Relaxed surfaces of GdAg11As3GaSe16 (Cm)

Miller indices refer to the conventional cell with roughly a = 13.4 Å, b = 16.2 Å, c = 10.1 Å, beta = 131.8°. A slab's termination, or an adsorbate's site, needn't be the most stable one. Unless it was free, the lattice is the bulk crystal's, which may come from another functional.

A (001) slab (22 Ag, 6 As, 2 Ga, 2 Gd and 32 Se atoms, net moment 14 μB), relaxed in r2SCAN with the first 32 atoms held:
64
Lattice="10.625 0 0 -2.2247 10.3895 0 0 0 28.27" pbc="T T F"
Se 2.169 2.682 11.198
Se 5.969 7.382 11.16
Gd 4 4.947 11.341
Ag 0.38 0.469 11.587
Se 9.185 4.916 11.622
Se 2.884 10.011 11.622
As 7.823 3.014 11.801
As 1.309 8.281 11.801
Ag 4.179 1.811 12.653
Ag 0.896 4.465 12.653
Ag 8.13 7.2 12.684
Ag 5.338 9.458 12.684
Se 8.9 1.324 13.038
Se -0.569 8.98 13.038
Se 5.938 3.698 13.099
Se 2.373 6.58 13.099
Se 3.536 1.354 15.224
Se 0.584 3.741 15.224
Se 7.667 6.428 15.171
Se 4.68 8.842 15.171
Ag 9.158 2.138 15.669
Ag 0.173 9.403 15.669
Ag 6.497 4.224 15.873
Ag 2.77 7.237 15.873
Se 8.209 10.153 16.077
Ga 6.693 8.278 16.295
As 2.448 3.028 16.502
Ag 9.46 5.181 16.494
Ag 3.085 10.335 16.494
Se 3.936 4.867 16.584
Se 7.087 2.077 17.233
Se 0.547 7.365 17.233
Se 3.46 1.216 7.576
Se 0.464 3.638 7.576
Se 7.785 6.637 7.716
Se 4.86 9.002 7.716
Se 3.994 4.94 8.59
Ag 9.388 2.159 8.729
Ga 2.445 3.023 8.738
Ag 6.627 4.551 8.697
Ag 3.063 7.433 8.697
Ag 0.146 9.632 8.729
Ag 5.259 0.033 8.956
Ag -1.069 5.149 8.956
As 6.668 8.246 9.011
Se 8.162 10.095 9.112
Se 6.983 2.19 9.747
Se 0.68 7.286 9.747
Se 1.748 2.162 18.656
Se 6.327 7.826 18.671
Gd 8.181 10.118 18.823
Ag 4.458 5.514 19.102
Se 9.498 4.675 19.16
Se 2.583 10.267 19.16
As 7.79 3.057 19.309
As 1.359 8.258 19.309
Ag 8.583 6.989 19.594
Ag 5.037 9.856 19.594
Ag 4.099 2.543 19.656
Ag 1.628 4.54 19.656
Se 8.791 1.312 20.6
Se 6.001 3.903 20.609
Se 2.56 6.685 20.609
Se -0.558 8.871 20.6

A (021) slab (22 Ag, 6 As, 2 Ga, 2 Gd and 32 Se atoms, net moment 14 μB), relaxed in r2SCAN with the first 24 atoms held:
64
Lattice="11.1457 0 0 0.0041 13.3607 0 0 0 25.628" pbc="T T F"
Se 10.496 3.138 10.793
Se 10.446 9.956 10.817
Ag 10.582 7.42 11.541
Ag 10.377 0.689 11.632
Ag 4.178 4.034 11.766
Se 3.744 6.608 11.975
Ag 4.392 10.709 12.001
Se 3.875 13.304 12.009
Se 6.718 3.447 12.104
Se 6.746 9.492 12.076
Gd 6.623 6.36 12.211
Ag 6.456 0.602 12.393
Ag 0.077 3.296 13.235
Ag 0.127 9.976 13.279
Ag 1.875 0.739 13.751
Se 2.609 3.275 13.815
Se 10.697 6.071 13.756
Se 2.63 9.818 13.76
Se 10.809 12.751 13.855
Ag 1.806 7.369 13.961
Ag 7.054 10.709 14.411
Ag 7.307 4.033 14.599
Se 7.097 13.303 14.927
Se 7.142 6.607 15.052
Se 4.306 13.335 7.934
Se 4.509 6.507 8.066
Se 7.668 3.051 8.178
Se 7.745 10.012 8.31
Ag 5.581 11.282 8.551
Ag 5.478 4.207 8.653
Ag 6.652 7.699 8.816
Ag 6.567 0.848 8.882
Se 0.966 6.955 9.372
Se 0.888 0.114 9.484
Se 3.293 3.016 9.522
Se 3.543 9.77 9.53
As 3.105 0.662 9.84
As 3.191 7.445 9.758
Ag 1.408 11.027 9.752
Ag 1.315 4.541 9.996
Se 8.463 6.377 10.176
Ga 8.323 3.946 10.252
As 8.21 10.62 10.521
Se 8.145 13.003 10.584
Se 9.393 9.597 15.092
As 9.287 0.616 15.338
Se 9.547 2.944 15.302
As 9.405 7.265 15.343
Se 3.732 13.057 15.383
Ga 3.5 10.636 15.843
Ag 5.455 1.468 16.112
As 3.134 3.979 16.056
Ag 4.839 7.576 16.145
Se 2.687 6.301 16.335
Se 5.613 9.948 16.538
Se 5.38 3.855 16.664
Gd 1.345 13.32 16.665
Ag 10.557 10.819 16.991
Ag 10.977 4.368 17.086
Ag 0.871 8.385 17.27
Se 10.038 6.713 17.536
Se 1.794 2.736 17.612
Se 9.745 13.279 17.552
Se 1.944 10.701 17.77

A (100) slab (33 Ag, 9 As, 3 Ga, 3 Gd and 48 Se atoms, net moment 20.2 μB), relaxed in r2SCAN with the first 44 atoms held:
96
Lattice="10.0272 0 0 0 16.5244 0 0 0 30.3318" pbc="T T F"
Ag 0.05 2.485 12.5
Se 6.029 8.262 12.486
Ag 0.05 14.04 12.5
Ag 9.959 5.866 12.674
Ag 9.959 10.658 12.674
Se 6.481 0 12.935
Ag 4.534 1.795 13.041
Ag 4.554 6.151 13.017
Ag 4.554 10.373 13.017
Ag 4.534 14.729 13.041
Se 6.067 4.051 13.165
Se 6.067 12.473 13.165
Se 0.44 0 13.551
Se 0.14 8.262 13.976
Se 9.809 4.057 14.548
Se 9.809 12.467 14.548
Ag 7.634 8.262 14.868
As 7.489 4.188 15.026
As 7.489 12.336 15.026
Se 3.141 6.364 15.296
Se 3.141 10.16 15.296
Gd 8.431 0 15.392
Se 3.273 1.92 15.363
Se 3.273 14.604 15.363
Ga 1.883 0 15.495
As 1.776 8.262 15.686
Ag 2.181 4.099 16.126
Ag 2.181 12.426 16.126
Se 6.99 6.089 16.325
Se 6.99 10.436 16.325
Se 6.956 2.292 16.378
Se 6.956 14.232 16.378
Se 0.45 0 17.47
Ag 4.498 5.777 17.484
Ag 4.498 10.747 17.484
Ag 4.38 2.396 17.658
Ag 4.38 14.128 17.658
Se 0.902 8.262 17.919
Ag 9.002 2.111 18.001
Ag 8.982 6.467 18.025
Ag 8.982 10.057 18.025
Ag 9.002 14.414 18.001
Se 0.488 4.211 18.149
Se 0.488 12.314 18.149
Se 2.568 8.283 7.766
Se 1.557 12.091 8.054
Se 1.853 4.254 8.177
Se 6.271 8.185 8.503
Se 5.365 5.99 8.789
Ag 0.939 6.742 8.889
Ag 0.73 9.567 8.868
Se 5.038 11.853 8.958
Se 5.723 0.278 9.082
Ag 9.924 13.553 9.117
Ag 5.513 14.307 9.175
Ag 10.017 3.073 9.258
As 3.359 4.021 10.031
As 2.942 12.183 9.953
Gd 3.975 8.051 10.228
Se 8.919 6.28 10.404
Se 8.806 10.282 10.38
Ga 7.567 8.253 10.578
Se 8.264 14.46 10.645
Ag 3.614 16.384 10.624
As 7.373 0.227 10.743
Se 8.139 2.495 10.716
Ag 6.724 4.86 10.717
Ag 6.925 12.037 10.74
Se 2.511 2.146 11.323
Se 2.535 14.12 11.312
Se 2.533 5.824 11.418
Se 2.472 10.4 11.432
Se 5.207 8.286 18.267
Se 4.55 16.521 18.699
Se 4.192 12.316 19.451
Se 4.176 4.341 19.562
Ag 2.073 16.308 19.717
Gd 3.037 7.275 19.801
As 1.808 3.975 20.128
Se 7.347 1.701 20.224
As 1.852 12.167 20.158
Se 7.236 14.579 20.151
Ga 6.367 8.29 20.378
Ag 6.774 4.152 20.451
Se 7.826 6.404 20.527
Ag 6.663 12.082 20.487
Se 8.062 9.974 20.594
As 5.801 16.439 20.736
Ag 9.679 1.146 20.873
Ag 10.016 8.094 20.996
Ag 9.547 14.76 20.97
Se 1.95 1.964 21.343
Se 1.889 14.251 21.367
Se 1.363 5.74 21.581
Se 2.666 9.381 21.553
Se 4.577 7.991 22.105
